Relaxed surfaces of PtNiP4 (P21/c)

Miller indices refer to the conventional cell with roughly a = 5.6 Å, b = 5.6 Å, c = 5.6 Å, beta = 90.1°. A slab's termination, or an adsorbate's site, needn't be the most stable one. Unless it was free, the lattice is the bulk crystal's, which may come from another functional.

A (001) slab (4 Ni, 16 P and 4 Pt atoms), relaxed in r2SCAN:
24
Lattice="5.5927 0 0 0 5.5983 0 0 0 23.9336" pbc="T T F"
P 0.828 4.816 7.223
P 2.199 1.906 7.388
Pt 0.073 2.735 7.908
Ni 2.818 5.523 7.964
P 4.971 0.511 8.26
P 3.444 3.413 8.389
P 2.209 0.795 9.925
P 0.703 3.515 9.991
Pt 5.588 0.105 10.566
Ni 2.822 2.912 10.589
P 4.92 2.31 11.143
P 3.384 5.052 11.194
P 2.211 2.253 12.74
P 0.675 5.109 12.79
Ni 2.773 0.113 13.345
Pt 0.007 2.904 13.368
P 4.893 0.716 13.943
P 3.387 3.594 14.009
P 2.151 0.614 15.545
P 0.624 3.31 15.673
Ni 2.778 2.724 15.97
Pt 5.522 5.535 16.026
P 3.396 4.705 16.546
P 4.767 2.017 16.71

A (010) slab (4 Ni, 16 P and 4 Pt atoms), relaxed in r2SCAN:
24
Lattice="5.5927 0 0 -0.001 5.6019 0 0 0 23.9394" pbc="T T F"
P 0.892 3.434 7.292
P 3.548 4.823 7.29
Pt 0.058 5.56 7.899
Ni 2.852 2.817 7.972
P 4.983 2.192 8.291
P 2.267 0.656 8.362
P 2.098 3.494 9.933
P 4.799 5.016 9.99
Ni 2.696 0.036 10.581
Pt 5.494 2.805 10.579
P 0.584 0.619 11.144
P 3.275 2.163 11.203
P 3.274 4.964 12.736
P 0.584 3.42 12.795
Pt 5.495 0.004 13.36
Ni 2.696 2.837 13.359
P 4.8 2.215 13.949
P 2.098 0.693 14.007
P 2.267 3.457 15.578
P 4.982 4.993 15.649
Ni 2.853 0.016 15.967
Pt 0.058 2.759 16.04
P 0.892 0.633 16.648
P 3.549 2.022 16.65

A (100) slab (4 Ni, 16 P and 4 Pt atoms), relaxed in r2SCAN with the first 12 atoms held:
24
Lattice="5.6019 0 0 0 5.5983 0 0 0 23.872" pbc="T T F"
P 2.147 3.46 9.998
P 4.948 4.937 9.998
Ni 2.802 0 10.584
Ni 0.001 2.799 10.584
P 0.657 0.661 11.169
P 3.458 2.138 11.169
P 0.602 3.394 12.703
P 3.403 5.004 12.703
Pt 0.002 0 13.38
Pt 2.803 2.799 13.38
P 2.203 0.595 14.058
P 5.004 2.204 14.058
P 0.764 3.421 7.14
P 3.564 4.976 7.14
Pt 2.87 2.832 7.911
Pt 0.069 5.565 7.911
P 2.293 0.582 8.406
P 5.094 2.217 8.406
P 2.363 3.453 15.692
P 5.164 4.944 15.692
Ni 3.03 0.02 16.022
Ni 0.229 2.779 16.022
P 1.051 0.771 16.576
P 3.852 2.028 16.576

A (10-1) slab (6 Ni, 24 P and 6 Pt atoms), relaxed in r2SCAN:
36
Lattice="5.5983 0 0 0 7.9165 0 0 0 25.9213" pbc="T T F"
P 2.214 4.866 7.148
P 3.572 0.623 7.943
Pt 0.108 4.166 8.182
P 2.061 6.885 8.199
Ni 5.596 7.84 8.27
P 3.415 4.082 8.837
P 0.616 1.972 8.933
Pt 2.789 1.955 9.88
P 4.857 6.756 9.958
Ni 2.777 5.898 10.12
P 0.643 5.091 10.194
P 5.008 2.036 10.79
P 2.194 7.876 11.061
Pt 5.591 0.011 11.945
P 2.131 3.04 11.981
Ni 5.576 3.926 11.988
P 3.443 4.789 11.969
P 3.39 0.048 12.868
P 0.591 5.86 13.053
Ni 2.777 1.982 13.933
P 4.93 2.868 13.94
P 0.644 1.119 13.952
Pt 2.792 5.897 13.976
P 4.993 5.948 14.86
P 2.209 3.872 15.132
P 3.442 0.817 15.728
Ni 5.576 0.01 15.801
Pt 5.588 3.953 16.041
P 2.058 7.069 15.964
P 3.415 3.935 16.988
P 0.615 1.826 17.084
Pt 2.907 1.742 17.739
Ni 2.796 5.985 17.651
P 4.86 6.939 17.722
P 0.773 5.285 17.978
P 5.013 1.042 18.774
